Relaxed point defects in SnSr3Nb8O24 (P1)

Each is one defect in a periodic cell, named by the atoms that it adds and removes. Nearby atoms may have rearranged, and its site needn't be the most stable one. Unless it was free, the lattice is the bulk crystal's, which may come from another functional.

O in place of one Nb atom (Nb15O49Sn2Sr6, charge +1), loosely relaxed in r2SCAN:
72
Lattice="7.6893 -5.6349 -0.0029 -7.6897 -5.6355 -0.0059 0.0613 0.0587 -11.0369" pbc="T T T"
Sn -5.403 -5.67 -10.781
O -0.051 -4.07 -10.789
O -0.44 -9.456 -10.657
O 4.389 -3.914 -10.74
Sn 1.689 -5.246 -10.62
O -3.824 -4.312 -10.501
O -1.845 -2.146 -9.769
Nb 3.797 -8.34 -9.477
O -1.928 -7.423 -9.503
O 2.038 -3.412 -9.491
Nb -3.738 -8.285 -9.422
Nb -0.081 -8.124 -9.397
Nb -0.001 -2.535 -9.43
O 1.913 -8.475 -9.336
O -4.495 -6.397 -8.881
O 0.571 -6.107 -8.892
O 3.53 -6.318 -8.791
O 0.493 -0.732 -8.765
O -0.366 -9.131 -7.823
O 4.324 -3.587 -7.811
O -3.436 -3.483 -7.844
O -0.269 -3.468 -7.827
O -1.877 -5.755 -7.263
O 5.825 -5.857 -7.195
Nb 0 -11.074 -7.108
Nb 3.777 -5.46 -7.125
Nb -3.953 -5.441 -7.104
Nb 0.014 -5.427 -7.096
O -5.736 -4.775 -6.99
O 1.991 -4.843 -6.922
O -4.087 -6.929 -5.986
Sr -1.89 -8.243 -5.917
O 0.324 -6.895 -5.893
Sr -1.868 -2.634 -5.949
O 0.332 -1.225 -5.855
O 3.646 -6.904 -5.757
O -0.229 -10.037 -5.271
O -3.554 -4.438 -5.304
O -0.203 -4.428 -5.281
O 4.177 -4.397 -5.205
Sr 1.968 -8.7 -5.104
Sr 1.988 -3.042 -5.131
O -1.835 -6.471 -4.136
O 5.838 -6.547 -4.111
Nb 4.019 -5.859 -3.951
O 1.982 -5.501 -3.952
Nb 0.077 -5.871 -3.933
Nb -3.708 -5.822 -3.854
O -5.734 -5.41 -3.915
Nb 0.057 -0.168 -3.924
O -4.214 -7.723 -3.182
O 0.602 -2.047 -3.238
O 0.523 -7.765 -3.141
O 3.553 -7.322 -2.586
O -0.475 -10.452 -2.409
O -0.289 -4.818 -2.396
O 4.456 -4.76 -2.412
O -3.399 -5.006 -2.321
O -1.83 -8.208 -1.557
Nb 3.952 -3.073 -1.615
Nb 0.162 -2.981 -1.646
Nb 0.167 -8.695 -1.491
O -1.539 -2.488 -1.469
O 2.84 -7.605 -1.399
O 2.116 -3.969 -1.188
O 1.591 -9.898 -0.963
Sr 5.787 -5.888 -0.462
Sr -1.947 -5.73 -0.479
O -4.152 -7.161 -0.321
O 0.4 -7.049 -0.271
O 3.221 -6.735 -0.242
O 0.685 -1.479 -0.19

O in place of one Nb atom (Nb15O49Sn2Sr6, charge +3, atomic moments summing to 1.7 μB), loosely relaxed in r2SCAN:
72
Lattice="7.6893 -5.6349 -0.0029 -7.6897 -5.6355 -0.0059 0.0613 0.0587 -11.0369" pbc="T T T"
O 0.243 -9.593 -10.794
O 3.204 -6.509 -10.773
O -0.166 -4.065 -10.83
O 4.352 -3.927 -10.771
Sn 1.566 -5.231 -10.592
O -4.309 -4.328 -10.486
Sn -5.645 -5.855 -10.377
O -1.894 -2.254 -9.836
O -1.845 -7.58 -9.611
O 1.934 -3.441 -9.517
Nb 3.836 -8.365 -9.435
Nb -3.619 -8.292 -9.398
Nb 0.123 -8.192 -9.425
Nb -0.001 -2.604 -9.418
O 1.939 -8.345 -8.969
O 0.515 -6.103 -8.941
O 0.586 -0.738 -8.85
O -4.396 -6.509 -8.779
O 3.704 -6.435 -8.682
O -0.393 -9.214 -7.93
O -3.342 -3.585 -7.884
O 4.351 -3.61 -7.803
O -0.344 -3.471 -7.812
O -1.861 -5.864 -7.283
O 5.881 -5.9 -7.183
Nb 0.012 -11.091 -7.057
Nb 3.784 -5.452 -7.078
Nb -0.001 -5.443 -7.118
Nb -3.908 -5.479 -6.996
O 1.997 -4.853 -6.966
O -5.703 -4.833 -7.032
Sr -1.836 -8.234 -5.937
O -4.053 -6.977 -5.901
O 0.351 -6.866 -5.907
Sr -1.877 -2.605 -5.869
O 0.355 -1.243 -5.816
O 3.669 -6.874 -5.741
O -0.189 -10.052 -5.304
O -3.527 -4.465 -5.299
O -0.197 -4.402 -5.322
Sr 1.979 -8.686 -5.182
O 4.212 -4.388 -5.222
Sr 1.996 -3.038 -5.13
O -1.828 -6.451 -4.17
O 5.861 -6.429 -4.054
Nb 0.095 -5.777 -3.955
Nb 4.068 -5.79 -3.938
O -5.693 -5.442 -3.949
O 1.99 -5.435 -3.873
Nb 0.156 -0.163 -3.897
Nb -3.642 -5.868 -3.816
O 3.438 -7.78 -3.296
O 0.385 -7.679 -3.251
O 0.548 -2.041 -3.219
O -4.233 -7.75 -3.114
O -0.416 -4.773 -2.418
O -0.255 -10.378 -2.328
O -3.37 -5.043 -2.282
O 4.365 -4.854 -2.289
O 2.984 -7.923 -1.957
O 2.186 -8.974 -1.844
Nb -0.066 -2.958 -1.662
Nb -0.087 -8.51 -1.622
O -1.737 -2.379 -1.56
O -1.906 -8.166 -1.52
Nb 3.667 -3.138 -1.53
O 1.978 -4 -1.215
Sr -2.115 -5.732 -0.359
O 0.404 -7.019 -0.33
Sr 5.803 -5.843 -0.349
O -4.319 -7.22 -0.226
O 0.543 -1.488 -0.235

O in place of one Nb atom (Nb15O49Sn2Sr6, charge -1), loosely relaxed in r2SCAN:
72
Lattice="7.6893 -5.6349 -0.0029 -7.6897 -5.6355 -0.0059 0.0613 0.0587 -11.0369" pbc="T T T"
Sn -5.348 -5.644 -10.92
O 3.373 -6.336 -10.799
O -0.127 -4.028 -10.826
O 4.393 -3.892 -10.761
O -0.407 -9.427 -10.672
Sn 1.584 -5.191 -10.655
O -3.832 -4.403 -10.497
O -1.821 -2.12 -9.78
Nb 3.757 -8.227 -9.592
O -1.93 -7.396 -9.572
Nb -3.724 -8.245 -9.458
O 1.996 -3.407 -9.524
Nb -0.057 -8.098 -9.395
Nb 0.01 -2.507 -9.414
O 1.885 -8.47 -9.308
O -4.523 -6.431 -8.894
O 0.559 -6.086 -8.916
O 0.463 -0.729 -8.743
O 3.669 -6.632 -8.351
O -3.361 -3.662 -7.968
O 4.331 -3.535 -7.865
O -0.379 -9.075 -7.824
O -0.306 -3.472 -7.844
O -1.834 -5.849 -7.265
O 5.859 -5.739 -7.157
Nb -3.953 -5.397 -7.197
Nb 0.013 -11.047 -7.092
Nb 0.009 -5.425 -7.089
Nb 3.778 -5.358 -6.976
O -5.731 -4.752 -7.005
O 1.959 -4.769 -6.952
O -4.06 -6.904 -5.981
Sr -1.947 -2.595 -6.049
Sr -1.915 -8.248 -5.905
O 0.366 -6.866 -5.865
O 0.324 -1.227 -5.874
O 3.618 -6.903 -5.737
O -0.199 -10.008 -5.257
O -3.521 -4.442 -5.342
O -0.238 -4.394 -5.302
O 4.178 -4.426 -5.25
Sr 2.006 -8.704 -5.061
Sr 2.015 -3.028 -5.131
O -1.821 -6.478 -4.143
O 5.87 -6.533 -4.136
O -5.729 -5.465 -3.952
Nb 3.88 -6.108 -3.854
Nb -3.769 -5.833 -3.935
Nb 0.03 -5.834 -3.947
O 1.953 -5.42 -3.892
Nb -0.026 -0.183 -3.943
O 3.415 -7.721 -3.258
O -4.173 -7.797 -3.226
O 0.632 -2.042 -3.25
O 0.511 -7.707 -3.131
O -0.478 -10.442 -2.419
O -0.354 -4.764 -2.413
O -3.434 -5.099 -2.35
O 4.392 -4.926 -2.304
Nb 3.952 -3.171 -1.671
Nb 0.137 -2.939 -1.665
O -1.837 -8.247 -1.601
Nb 0.159 -8.68 -1.523
O -1.543 -2.368 -1.536
O 2.063 -3.958 -1.213
O 1.61 -9.846 -1.071
O 3.325 -7.691 -0.466
Sr -1.985 -5.737 -0.521
O -4.162 -7.206 -0.382
Sr 5.804 -5.858 -0.398
O 0.438 -7.011 -0.317
O 0.689 -1.421 -0.213

O in place of one Nb atom (Nb15O49Sn2Sr6, charge -3), loosely relaxed in r2SCAN:
72
Lattice="7.6893 -5.6349 -0.0029 -7.6897 -5.6355 -0.0059 0.0613 0.0587 -11.0369" pbc="T T T"
O -0.505 -9.541 -10.78
O -0.167 -3.902 -10.784
O 4.301 -3.878 -10.762
Sn 2.065 -5.681 -10.557
O -3.582 -4.302 -10.499
Sn -5.346 -5.458 -10.349
O -1.811 -1.971 -9.667
Nb 4.085 -8.234 -9.631
O -1.833 -7.454 -9.571
O 1.904 -9.023 -9.502
Nb 0.107 -8.267 -9.475
Nb 0.21 -2.567 -9.496
Nb -3.597 -8.17 -9.435
O 2.055 -2.886 -9.3
O 0.648 -0.508 -8.896
O -4.273 -6.266 -8.754
O 0.548 -6.439 -8.677
O 3.396 -6.55 -8.56
O 4.376 -3.567 -7.875
O -0.302 -3.509 -7.89
O -0.408 -9.147 -7.837
O -3.363 -3.503 -7.814
O 5.859 -5.859 -7.275
Nb 0.02 -11.018 -7.184
O -1.849 -5.789 -7.215
Nb 0.023 -5.419 -7.1
Nb 3.774 -5.399 -7.054
Nb -3.896 -5.253 -7.025
O 1.975 -4.744 -6.994
O -5.724 -4.724 -6.932
Sr -1.872 -2.558 -5.999
Sr -1.896 -8.19 -5.927
O -4.041 -6.833 -5.9
O 0.35 -1.197 -5.91
O 3.625 -6.866 -5.803
O 0.366 -6.837 -5.813
O -0.21 -9.999 -5.335
O -0.22 -4.352 -5.289
O 4.18 -4.385 -5.326
O -3.501 -4.332 -5.229
Sr 2.024 -3.002 -5.136
Sr 1.993 -8.628 -4.954
O -1.831 -6.386 -4.182
O 5.856 -6.435 -4.187
Nb 0.029 -0.179 -4.015
Nb 3.918 -5.945 -3.866
Nb 0.046 -5.776 -3.912
O -5.73 -5.379 -3.94
O 1.965 -5.312 -3.925
Nb -3.724 -5.781 -3.841
O -4.174 -7.682 -3.257
O 3.414 -7.546 -3.263
O 0.543 -2.007 -3.289
O 0.413 -7.618 -3.131
O -0.544 -10.398 -2.515
O -3.324 -5.081 -2.272
O -0.335 -4.776 -2.343
O 4.34 -4.776 -2.318
O -1.702 -2.369 -1.666
Nb -0.008 -8.734 -1.562
O -1.865 -8.05 -1.604
Nb 3.801 -3.002 -1.605
Nb 0.019 -2.865 -1.619
O 1.995 -9.14 -1.505
O 2.043 -3.567 -1.447
O -6.145 -4.825 -1.101
Sr 5.718 -5.91 -0.473
Sr -1.851 -5.764 -0.459
O 0.412 -7.22 -0.193
O -4.218 -7.079 -0.198
O 0.485 -1.484 -0.243
O 3.506 -7.128 -0.036

O in place of one Nb atom (Nb15O49Sn2Sr6, charge -5), loosely relaxed in r2SCAN:
72
Lattice="7.6893 -5.6349 -0.0029 -7.6897 -5.6355 -0.0059 0.0613 0.0587 -11.0369" pbc="T T T"
O -0.192 -4.009 -10.755
O -0.17 -9.678 -10.717
Sn -6.036 -5.446 -10.696
O -3.422 -3.969 -10.735
O 4.243 -4.016 -10.74
Sn 1.654 -5.467 -10.577
O -1.868 -7.615 -9.615
O -1.87 -1.887 -9.632
Nb -3.838 -8.279 -9.463
Nb -0.057 -2.498 -9.468
O 1.99 -8.572 -9.368
Nb -0.035 -8.155 -9.417
Nb 3.87 -8.23 -9.438
O 1.985 -2.977 -9.371
O 0.457 -6.289 -8.862
O 0.526 -0.673 -8.76
O -4.137 -6.388 -8.71
O 3.568 -6.363 -8.695
O -0.394 -3.571 -8.017
O -0.352 -9.202 -7.878
O -3.351 -3.55 -7.855
O 4.379 -3.548 -7.843
O 5.888 -5.857 -7.19
O -1.88 -5.864 -7.144
Nb -3.843 -5.454 -7.084
Nb 3.858 -5.383 -7.082
Nb 0.094 -11.058 -7.041
O -5.684 -4.753 -6.972
O 2.042 -4.794 -6.983
Nb 0.064 -5.434 -6.904
O 0.431 -7.06 -6.134
Sr -1.846 -2.563 -5.974
Sr -1.799 -8.192 -5.923
O -4.144 -6.882 -5.836
O 3.671 -6.864 -5.826
O 0.41 -1.256 -5.844
O -0.172 -4.216 -5.559
O -0.205 -10.03 -5.298
O 4.284 -4.372 -5.265
O -3.476 -4.379 -5.248
Sr 1.974 -8.624 -5.076
Sr 1.921 -3.138 -4.957
O 5.917 -6.469 -4.158
O -2.024 -6.611 -4.131
Nb -3.624 -5.835 -3.933
Nb 3.909 -5.811 -3.93
O -5.728 -5.367 -3.932
O 2.171 -5.365 -3.9
Nb 0.072 -0.204 -3.862
O 0.457 -7.973 -3.273
O -4.288 -7.681 -3.157
O 3.548 -7.72 -3.199
O -0.404 -4.349 -3.222
O 0.536 -1.937 -3.124
O -0.399 -10.523 -2.269
O -3.378 -4.875 -2.267
O 4.387 -4.851 -2.297
O -0.424 -5.115 -1.964
Nb -0.052 -8.594 -1.69
Nb -0.08 -3.174 -1.654
O -1.939 -8.186 -1.628
Nb 3.725 -3.062 -1.584
Nb -3.955 -3.048 -1.553
O -1.903 -2.564 -1.572
O 1.936 -9.276 -1.382
O 1.918 -3.655 -1.439
Sr 5.734 -5.87 -0.44
O -4.142 -7.269 -0.267
O 0.288 -7.2 -0.286
O 3.55 -7.23 -0.28
Sr -2.048 -5.906 -0.315
O 0.297 -1.532 -0.299

O in place of one Nb atom (Nb15O49Sn2Sr6, charge +2, atomic moments summing to 0.9 μB), loosely relaxed in r2SCAN:
72
Lattice="7.6893 -5.6349 -0.0029 -7.6897 -5.6355 -0.0059 0.0613 0.0587 -11.0369" pbc="T T T"
O 0.148 -9.596 -10.812
O 3.22 -6.636 -10.751
O -0.114 -4.097 -10.817
O 4.36 -3.93 -10.757
Sn 1.684 -5.292 -10.592
O -4.341 -4.309 -10.561
Sn -5.64 -5.84 -10.382
O -1.883 -2.23 -9.835
Nb 3.755 -8.243 -9.579
O -1.869 -7.557 -9.608
O 1.983 -3.456 -9.509
Nb -3.65 -8.306 -9.382
Nb 0.081 -8.195 -9.438
Nb -0.016 -2.618 -9.449
O 1.889 -8.426 -9.023
O 0.56 -6.121 -8.928
O 0.58 -0.735 -8.855
O -4.404 -6.497 -8.787
O 3.629 -6.631 -8.339
O -3.375 -3.603 -7.994
O -0.421 -9.207 -7.92
O 4.352 -3.61 -7.79
O -0.317 -3.456 -7.826
O -1.828 -5.822 -7.291
O 5.873 -5.86 -7.155
Nb 0.015 -11.075 -7.074
Nb -3.897 -5.378 -7.074
Nb 0.031 -5.425 -7.133
Nb 3.782 -5.435 -6.992
O -5.719 -4.805 -7.029
O 1.998 -4.792 -6.906
Sr -1.838 -8.204 -5.961
Sr -1.902 -2.591 -5.955
O -4.024 -6.912 -5.94
O 0.369 -6.849 -5.905
O 0.339 -1.234 -5.829
O 3.659 -6.865 -5.617
O -0.197 -10.042 -5.296
O -3.527 -4.42 -5.322
O -0.199 -4.375 -5.322
Sr 1.971 -8.678 -5.17
O 4.245 -4.362 -5.137
Sr 2.015 -2.98 -5.135
O -1.818 -6.439 -4.197
O 5.87 -6.457 -4.025
Nb 0.112 -5.755 -3.975
O -5.694 -5.46 -3.974
Nb -3.629 -5.855 -3.877
Nb 4.083 -5.799 -3.9
O 1.993 -5.404 -3.85
Nb 0.149 -0.161 -3.906
O 3.393 -7.801 -3.253
O 0.375 -7.657 -3.257
O 0.558 -2.044 -3.207
O -4.223 -7.744 -3.129
O -0.412 -4.789 -2.413
O -0.265 -10.377 -2.348
O -3.355 -5.05 -2.324
O 4.382 -4.844 -2.256
O 2.126 -9.063 -1.896
O 3.034 -8.097 -1.934
Nb -0.032 -2.988 -1.659
Nb -0.09 -8.501 -1.628
O -1.918 -8.151 -1.534
Nb 3.689 -3.112 -1.537
O -1.71 -2.426 -1.532
O 2.005 -4.005 -1.21
Sr 5.778 -5.858 -0.368
Sr -2.115 -5.706 -0.36
O 0.381 -7.044 -0.33
O -4.311 -7.216 -0.235
O 0.558 -1.5 -0.226

O in place of one Nb atom (Nb15O49Sn2Sr6, charge -2, atomic moments summing to 0.8 μB), loosely relaxed in r2SCAN:
72
Lattice="7.6893 -5.6349 -0.0029 -7.6897 -5.6355 -0.0059 0.0613 0.0587 -11.0369" pbc="T T T"
Sn -5.307 -5.417 -11.027
O -0.168 -4.1 -10.803
O 4.426 -3.88 -10.767
O -0.339 -9.469 -10.747
O 3.361 -6.288 -10.679
Sn 1.556 -5.202 -10.679
O -3.678 -4.338 -10.496
O -1.824 -2.065 -9.749
Nb 3.766 -8.215 -9.569
O -1.888 -7.446 -9.599
Nb -3.774 -8.263 -9.456
O 2.015 -3.421 -9.528
Nb -0.007 -2.491 -9.467
O 1.913 -8.516 -9.381
Nb -0.068 -8.139 -9.446
O 0.592 -6.132 -8.928
O -4.338 -6.467 -8.727
O 0.52 -0.798 -8.68
O 3.679 -6.658 -8.283
O -0.343 -9.103 -7.858
O -3.359 -3.647 -7.927
O -0.306 -3.514 -7.881
O 4.346 -3.541 -7.865
O -1.816 -5.853 -7.249
O 5.882 -5.726 -7.15
Nb -3.908 -5.398 -7.162
Nb 0.055 -11.06 -7.084
Nb 0.035 -5.411 -7.136
Nb 3.805 -5.348 -6.953
O -5.714 -4.759 -6.963
O 1.978 -4.761 -6.948
Sr -1.94 -2.581 -6.059
Sr -1.898 -8.235 -5.927
O -4.046 -6.891 -5.893
O 0.373 -6.852 -5.887
O 0.322 -1.243 -5.851
O 3.623 -6.891 -5.707
O -0.201 -10.016 -5.252
O -3.499 -4.409 -5.267
O -0.245 -4.377 -5.318
O 4.19 -4.404 -5.236
Sr 2.004 -8.698 -5.055
Sr 2.01 -3.025 -5.111
O -1.84 -6.47 -4.153
O 5.847 -6.521 -4.121
Nb -0.01 -5.815 -3.981
Nb -3.803 -5.824 -3.92
O -5.744 -5.46 -3.943
O 1.94 -5.386 -3.904
Nb -0.053 -0.202 -3.934
Nb 3.83 -6.082 -3.831
O -4.225 -7.792 -3.202
O 0.469 -7.689 -3.208
O 3.368 -7.692 -3.226
O 0.591 -2.043 -3.231
O -0.476 -10.458 -2.397
O -0.371 -4.84 -2.395
O -3.49 -5.172 -2.279
O 4.364 -4.912 -2.296
Nb 0.044 -2.968 -1.656
Nb 0.159 -8.645 -1.589
O -1.886 -8.221 -1.631
Nb 3.923 -3.145 -1.646
O -1.667 -2.482 -1.625
O 1.728 -9.627 -1.326
O 2.034 -3.987 -1.203
O 3.452 -7.577 -0.452
Sr 5.764 -5.908 -0.465
Sr -1.974 -5.798 -0.516
O -4.221 -7.194 -0.33
O 0.439 -7.017 -0.347
O 0.5 -1.601 -0.238

O in place of one Nb atom (Nb15O49Sn2Sr6, charge -4, atomic moments summing to 0.8 μB), loosely relaxed in r2SCAN:
72
Lattice="7.6893 -5.6349 -0.0029 -7.6897 -5.6355 -0.0059 0.0613 0.0587 -11.0369" pbc="T T T"
O -0.171 -3.951 -10.755
O 4.211 -3.977 -10.753
O -0.142 -9.746 -10.7
Sn -6.157 -5.371 -10.719
O -3.415 -3.992 -10.716
Sn 1.698 -5.466 -10.595
O -1.875 -1.884 -9.656
O -1.851 -7.642 -9.643
Nb -3.863 -8.247 -9.453
Nb -0.061 -2.477 -9.454
O 1.989 -8.686 -9.388
Nb 3.865 -8.258 -9.429
Nb -0.023 -8.121 -9.391
O 1.973 -2.959 -9.358
O 0.499 -6.305 -8.855
O 0.565 -0.601 -8.833
O 3.537 -6.383 -8.71
O -4.136 -6.35 -8.747
O -0.391 -3.52 -7.993
O -0.345 -9.18 -7.868
O 4.364 -3.542 -7.857
O -3.343 -3.536 -7.838
O -1.869 -5.857 -7.174
O 5.892 -5.852 -7.224
Nb -3.825 -5.446 -7.093
Nb 3.864 -5.39 -7.099
Nb 0.104 -11.045 -7.047
O -5.68 -4.763 -6.975
O 2.043 -4.793 -6.988
Nb 0.077 -5.43 -6.885
O 0.42 -7.052 -6.105
Sr -1.847 -2.552 -5.963
Sr -1.812 -8.192 -5.936
O -4.124 -6.879 -5.851
O 0.405 -1.252 -5.868
O 3.671 -6.859 -5.83
O -0.174 -4.225 -5.543
O -0.209 -10.031 -5.313
O -3.472 -4.38 -5.258
O 4.265 -4.374 -5.273
Sr 1.983 -8.633 -5.092
Sr 1.928 -3.121 -4.973
O -2.008 -6.604 -4.127
O 5.909 -6.473 -4.147
Nb -3.617 -5.838 -3.943
Nb 3.901 -5.802 -3.935
O -5.736 -5.37 -3.935
O 2.154 -5.395 -3.916
Nb 0.065 -0.2 -3.867
O 0.552 -8.005 -3.197
O -4.285 -7.674 -3.166
O 3.517 -7.741 -3.16
O -0.395 -4.363 -3.202
O 0.524 -1.941 -3.144
O -0.424 -10.531 -2.273
O -3.357 -4.884 -2.278
O 4.352 -4.821 -2.309
O -0.386 -5.114 -1.946
Nb -0.055 -8.633 -1.654
Nb -0.067 -3.157 -1.676
O -1.928 -8.185 -1.608
Nb -3.946 -3.087 -1.55
Nb 3.715 -3.028 -1.582
O -1.924 -2.595 -1.539
O 1.908 -3.63 -1.44
O 1.94 -9.502 -1.25
Sr 5.681 -5.862 -0.451
O 3.499 -7.268 -0.288
O -4.185 -7.21 -0.271
O 0.33 -7.242 -0.267
Sr -2.037 -5.898 -0.311
O 0.329 -1.433 -0.329

O in place of one Sn atom (Nb16O49SnSr6, charge +2), loosely relaxed in r2SCAN:
72
Lattice="7.6893 -5.6349 -0.0029 -7.6897 -5.6355 -0.0059 0.0613 0.0587 -11.0369" pbc="T T T"
O -0.348 -9.471 -10.814
O -0.207 -3.859 -10.786
O 4.227 -3.783 -10.799
O -3.565 -4.081 -10.723
Sn -5.379 -5.306 -10.527
O -1.938 -1.959 -9.659
O -1.799 -7.527 -9.607
O 1.956 -9.145 -9.443
Nb 0.153 -8.264 -9.354
Nb 4.024 -8.21 -9.356
Nb -3.634 -8.132 -9.423
Nb 0.202 -2.572 -9.447
O 2.035 -2.811 -9.327
O -4.27 -6.163 -8.867
O 0.535 -0.541 -8.893
O 0.499 -6.493 -8.625
O 3.376 -6.517 -8.621
O 4.321 -3.559 -7.876
O -0.34 -3.51 -7.872
O -0.366 -9.185 -7.803
O -3.385 -3.525 -7.769
Nb -0.047 -11.106 -7.177
O 5.796 -5.865 -7.232
O -1.908 -5.819 -7.206
Nb -3.963 -5.372 -7.058
Nb -0.039 -5.43 -7.099
Nb 3.696 -5.41 -7.103
O -5.751 -4.817 -6.921
O 1.941 -4.764 -6.94
Sr -1.877 -8.233 -5.947
Sr -1.884 -2.59 -5.888
O -4.084 -6.876 -5.841
O 0.298 -6.831 -5.779
O 3.586 -6.831 -5.769
O 0.305 -1.222 -5.836
O -0.26 -10.045 -5.292
O -3.56 -4.402 -5.248
O -0.249 -4.394 -5.235
O 4.156 -4.378 -5.233
Sr 1.924 -8.632 -5.131
Sr 1.931 -3.027 -5.085
O -1.868 -6.464 -4.11
O 5.761 -6.443 -4.069
Nb -3.651 -5.911 -3.978
Nb 0.108 -0.177 -3.994
Nb 0.109 -5.772 -3.883
Nb 4.002 -5.79 -3.931
O -5.747 -5.407 -3.871
O 1.958 -5.375 -3.861
O -4.227 -7.675 -3.228
O 0.303 -2.055 -3.236
O 0.481 -7.686 -3.133
O 3.373 -7.725 -3.131
O -0.493 -10.485 -2.394
O -3.338 -4.893 -2.36
O -0.433 -4.776 -2.338
O 4.246 -4.747 -2.315
Nb -0.141 -8.749 -1.659
Nb -3.992 -3.207 -1.672
O -1.863 -8.05 -1.589
Nb -0.119 -2.884 -1.555
O 1.847 -3.471 -1.48
Nb 3.599 -2.995 -1.549
O -2.084 -2.553 -1.483
O 1.946 -9.727 -1.194
O 1.949 -6.547 -0.486
Sr -1.792 -5.77 -0.351
O 0.764 -7.323 -0.268
O -4.294 -6.966 -0.281
Sr 5.677 -5.768 -0.338
O 0.319 -1.425 -0.319
O 3.172 -7.331 -0.239

O in place of one Sn atom (Nb16O49SnSr6, charge +4), loosely relaxed in r2SCAN:
72
Lattice="7.6893 -5.6349 -0.0029 -7.6897 -5.6355 -0.0059 0.0613 0.0587 -11.0369" pbc="T T T"
O -0.323 -9.39 -10.834
O -0.205 -3.851 -10.778
O 4.226 -3.779 -10.787
O -3.596 -4.027 -10.746
Sn -5.443 -5.338 -10.518
O -1.939 -1.963 -9.662
O -1.793 -7.55 -9.611
O 1.949 -9.103 -9.473
Nb -3.697 -8.15 -9.4
Nb 0.161 -2.57 -9.435
Nb 0.104 -8.238 -9.283
Nb 4.027 -8.237 -9.31
O 2.02 -2.798 -9.314
O -4.255 -6.156 -8.892
O 0.548 -0.507 -8.939
O 0.5 -6.473 -8.655
O 3.379 -6.53 -8.643
O 4.312 -3.564 -7.868
O -0.348 -3.508 -7.864
O -0.366 -9.176 -7.769
O -3.353 -3.536 -7.751
Nb -0.035 -11.126 -7.183
O -1.908 -5.853 -7.225
O 5.812 -5.87 -7.248
Nb -3.952 -5.395 -7.069
Nb -0.041 -5.429 -7.081
Nb 3.699 -5.433 -7.099
O -5.739 -4.821 -6.956
O 1.939 -4.796 -6.955
Sr -1.884 -8.261 -5.909
Sr -1.888 -2.605 -5.855
O -4.099 -6.894 -5.843
O 0.284 -6.836 -5.774
O 3.595 -6.845 -5.769
O 0.322 -1.241 -5.849
O -0.244 -10.073 -5.31
O -3.569 -4.426 -5.263
O -0.253 -4.408 -5.241
O 4.144 -4.404 -5.232
Sr 1.931 -8.637 -5.133
Sr 1.936 -3.062 -5.103
O -1.886 -6.463 -4.089
O 5.767 -6.449 -4.07
Nb -3.679 -5.942 -4.018
Nb 0.107 -0.217 -4.032
Nb 0.096 -5.775 -3.87
Nb 4.003 -5.802 -3.911
O -5.756 -5.422 -3.843
O 1.946 -5.402 -3.843
O 0.299 -2.086 -3.251
O -4.226 -7.704 -3.243
O 0.479 -7.689 -3.113
O 3.379 -7.727 -3.106
O -0.533 -10.509 -2.417
O -3.364 -4.898 -2.371
O -0.446 -4.772 -2.331
O 4.244 -4.754 -2.303
Nb -0.124 -8.831 -1.704
Nb -3.893 -3.232 -1.683
O -1.857 -8.087 -1.579
Nb 3.631 -2.98 -1.555
Nb -0.045 -2.894 -1.558
O 1.863 -3.489 -1.473
O -2.078 -2.544 -1.461
O 1.896 -9.67 -1.16
O 1.993 -6.413 -0.44
O 3.128 -7.175 -0.274
O 0.858 -7.124 -0.294
O -4.306 -6.963 -0.299
Sr -1.827 -5.764 -0.345
Sr 5.7 -5.761 -0.312
O 0.355 -1.41 -0.331

O in place of one Sn atom (Nb16O49SnSr6, charge -2), loosely relaxed in r2SCAN:
72
Lattice="7.6893 -5.6349 -0.0029 -7.6897 -5.6355 -0.0059 0.0613 0.0587 -11.0369" pbc="T T T"
O 4.256 -3.963 -10.781
O -3.518 -3.918 -10.773
O -0.335 -3.931 -10.762
O -0.165 -9.664 -10.742
Sn -5.741 -5.175 -10.708
O -1.848 -7.587 -9.56
O -1.898 -1.92 -9.576
Nb -3.67 -8.224 -9.484
O 1.999 -8.696 -9.41
Nb 0.138 -8.162 -9.436
O 1.99 -2.88 -9.352
Nb 0.136 -2.62 -9.448
Nb 4.033 -8.217 -9.339
O -4.141 -6.359 -8.695
O 0.364 -0.707 -8.702
O 3.44 -6.456 -8.589
O 0.453 -6.392 -8.593
O -0.349 -9.168 -7.839
O -3.371 -3.573 -7.769
O 4.3 -3.57 -7.845
O -0.381 -3.529 -7.824
Nb -0.059 -11.062 -7.119
O -1.895 -5.806 -7.092
O 5.765 -5.793 -7.103
Nb -3.972 -5.454 -7.062
Nb -0.034 -5.4 -7.062
Nb 3.692 -5.372 -7.083
O -5.753 -4.793 -6.92
O 1.918 -4.709 -6.867
Sr -1.897 -8.225 -5.946
Sr -1.912 -2.572 -5.866
O -4.106 -6.902 -5.8
O 0.307 -6.83 -5.751
O 3.57 -6.836 -5.799
O 0.3 -1.199 -5.787
O -0.259 -9.983 -5.21
O -3.539 -4.414 -5.217
O -0.258 -4.359 -5.168
O 4.131 -4.384 -5.196
Sr 1.946 -8.651 -5.121
Sr 1.935 -2.996 -4.998
O -1.877 -6.467 -4.072
O 5.805 -6.41 -4.1
Nb 3.989 -5.858 -3.913
Nb -3.672 -5.822 -3.883
Nb 0.081 -5.8 -3.883
O -5.734 -5.412 -3.876
Nb 0.079 -0.129 -3.906
O 1.953 -5.406 -3.828
O 3.569 -7.826 -3.41
O -4.225 -7.652 -3.178
O 0.472 -7.682 -3.167
O 0.356 -2.028 -3.187
O 4.337 -4.801 -2.355
O -0.397 -10.489 -2.303
O -3.43 -4.804 -2.327
O -0.458 -4.849 -2.303
O -1.911 -8.194 -1.66
Nb 3.68 -8.531 -1.591
Nb -0.105 -2.972 -1.558
O -1.978 -2.491 -1.645
Nb -0.078 -8.576 -1.549
O 1.865 -3.545 -1.498
Nb 3.655 -3.06 -1.547
O 1.928 -9.366 -1.371
O 2.723 -6.793 -1.237
Sr -1.935 -5.84 -0.372
Sr 5.82 -5.79 -0.382
O -4.105 -7.214 -0.275
O 0.263 -1.562 -0.265
O 0.19 -7.234 -0.212
O 3.691 -7.034 -0.156
